Relaxed structures: Al0.6875Ga0.3125N/GaN on In0.0625Al0.9375N(0001)

Each layer is strained to the substrate's lattice, and an alloy is one quasirandom cell.

A superlattice of the two layers (Al17Ga31N48), relaxed in r2SCAN:
96
Lattice="6.258 0 0 -3.129 5.4196 0 0 0 30.7985" pbc="T T T"
N 1.563 0.9 0.676
N 4.693 0.943 0.664
N -0.039 3.593 0.656
N 3.165 3.593 0.655
Al 0.003 1.807 1.261
Al 3.124 1.807 1.259
Al -1.566 4.517 1.268
Ga 1.563 4.512 1.267
N 3.093 1.828 3.147
N 0.034 1.828 3.151
N -1.565 4.516 3.168
N 1.563 4.477 3.208
Al 1.565 0.903 3.768
Ga 4.691 0.911 3.787
Al -0.008 3.611 3.781
Al 3.134 3.61 3.777
N 1.566 0.903 5.662
N 4.69 0.905 5.732
N -0.003 3.613 5.673
N 3.13 3.611 5.665
Al 0.007 1.809 6.267
Al 3.121 1.812 6.278
Al -1.568 4.516 6.264
Al 1.567 4.507 6.276
N 0.005 1.806 8.143
N 3.123 1.847 8.164
N -1.601 4.499 8.152
N 1.598 4.494 8.169
Ga 1.565 0.9 8.819
Ga 4.692 0.906 8.808
Ga -0.006 3.614 8.809
Al 3.133 3.613 8.804
N 3.169 3.594 10.7
N 1.565 0.901 10.779
N 4.695 0.943 10.764
N -0.036 3.594 10.758
Al 3.127 1.815 11.347
Al 0.004 1.808 11.358
Al -1.57 4.514 11.357
Ga 1.573 4.51 11.356
N 0.035 1.829 13.244
N 3.095 1.832 13.237
N -1.567 4.515 13.258
N 1.568 4.477 13.299
Al 1.566 0.904 13.854
Ga 4.693 0.913 13.877
Al -0.007 3.612 13.867
Al 3.137 3.611 13.873
N 1.566 0.904 15.747
N 4.694 0.907 15.817
N -0.002 3.613 15.756
N 3.133 3.612 15.76
Ga 0.01 1.811 16.441
Ga 3.121 1.811 16.444
Ga -1.563 4.519 16.433
Ga 1.565 4.508 16.438
N 0.005 1.809 18.392
N 3.126 1.809 18.393
N -1.563 4.518 18.387
N 1.566 4.513 18.39
Ga 4.695 0.904 19.042
Ga 1.565 0.903 19.055
Ga 0 3.615 19.051
Ga 3.131 3.615 19.051
N 1.565 0.903 21.005
N 4.694 0.903 20.996
N 0 3.614 21.002
N 3.131 3.614 21.002
Ga 0 1.806 21.659
Ga 3.131 1.806 21.659
Ga -1.564 4.516 21.663
Ga 1.565 4.517 21.659
N 0 1.806 23.612
N 3.13 1.806 23.612
N -1.564 4.515 23.615
N 1.565 4.516 23.611
Ga 1.565 0.903 24.27
Ga 4.694 0.902 24.272
Ga 0.001 3.612 24.272
Ga 3.129 3.612 24.272
N 1.565 0.903 26.222
N 4.694 0.902 26.227
N 0.001 3.612 26.227
N 3.128 3.612 26.226
Ga 0.001 1.805 26.885
Ga 3.128 1.805 26.885
Ga -1.565 4.517 26.883
Ga 1.565 4.515 26.89
N 0.001 1.804 28.838
N 3.127 1.804 28.838
N -1.565 4.518 28.834
N 1.564 4.516 28.848
Ga 1.564 0.9 29.507
Ga 4.693 0.906 29.504
Ga -0.005 3.611 29.5
Ga 3.133 3.611 29.5

A superlattice of the two layers (Al18Ga30N48), relaxed in r2SCAN:
96
Lattice="6.258 0 0 -3.129 5.4196 0 0 0 30.7985" pbc="T T T"
N 0.033 1.826 0.661
N 3.092 1.826 0.657
N -1.566 4.516 0.678
N 1.563 4.475 0.657
Al 1.564 0.901 1.264
Ga 4.69 0.901 1.272
Al -0.002 3.614 1.265
Al 3.128 3.613 1.261
N 1.566 0.903 3.157
N 4.69 0.901 3.22
N 0 3.615 3.161
N 3.127 3.613 3.152
Al 0.006 1.809 3.756
Al 3.121 1.813 3.766
Al -1.569 4.516 3.753
Al 1.567 4.508 3.772
N 0.005 1.807 5.634
N -1.6 4.499 5.643
N 3.124 1.847 5.654
N 1.599 4.494 5.664
Ga 1.565 0.9 6.309
Ga 4.692 0.907 6.3
Ga -0.006 3.614 6.302
Al 3.134 3.613 6.296
N 3.169 3.594 8.193
N 1.565 0.901 8.271
N 4.695 0.943 8.257
N -0.036 3.595 8.251
Al 3.127 1.815 8.839
Ga 1.573 4.509 8.848
Al 0.005 1.808 8.851
Al -1.569 4.514 8.851
N 0.036 1.829 10.738
N 3.094 1.833 10.73
N -1.567 4.515 10.752
N 1.568 4.477 10.792
Al 1.566 0.904 11.351
Ga 4.693 0.913 11.369
Al -0.006 3.612 11.363
Al 3.137 3.611 11.369
N 1.566 0.904 13.247
N 4.694 0.907 13.314
N -0.002 3.612 13.255
N 3.133 3.611 13.258
Al -1.563 4.518 13.849
Al 0.008 1.81 13.859
Al 3.123 1.81 13.862
Al 1.565 4.51 13.855
N 0.005 1.808 15.743
N 3.126 1.808 15.745
N -1.563 4.518 15.737
N 1.566 4.513 15.74
Ga 1.565 0.902 16.418
Ga 4.695 0.903 16.406
Ga 0 3.614 16.414
Ga 3.131 3.614 16.414
N 1.565 0.902 18.369
N 4.694 0.903 18.362
N 0 3.613 18.367
N 3.13 3.614 18.367
Ga 0 1.806 19.025
Ga 3.131 1.806 19.025
Ga -1.564 4.516 19.029
Ga 1.565 4.517 19.025
N 0 1.806 20.981
N 3.13 1.806 20.981
N -1.564 4.516 20.983
N 1.565 4.516 20.981
Ga 1.565 0.904 21.643
Ga 4.694 0.903 21.643
Ga 0.001 3.613 21.643
Ga 3.129 3.613 21.643
N 1.564 0.904 23.599
N 4.693 0.903 23.6
N 0 3.613 23.6
N 3.128 3.613 23.6
Ga -0.001 1.806 24.263
Ga 3.129 1.806 24.263
Ga -1.565 4.516 24.261
Ga 1.564 4.516 24.263
N -0.002 1.806 26.219
N 3.128 1.806 26.22
N -1.566 4.516 26.216
N 1.563 4.517 26.22
Ga 1.563 0.902 26.88
Ga 4.692 0.903 26.885
Ga -0.002 3.613 26.88
Ga 3.129 3.613 26.88
N 1.562 0.901 28.835
N 4.692 0.903 28.844
N -0.004 3.614 28.835
N 3.13 3.614 28.834
Ga 0.001 1.808 29.501
Ga 3.124 1.808 29.499
Ga -1.566 4.516 29.507
Ga 1.563 4.512 29.498
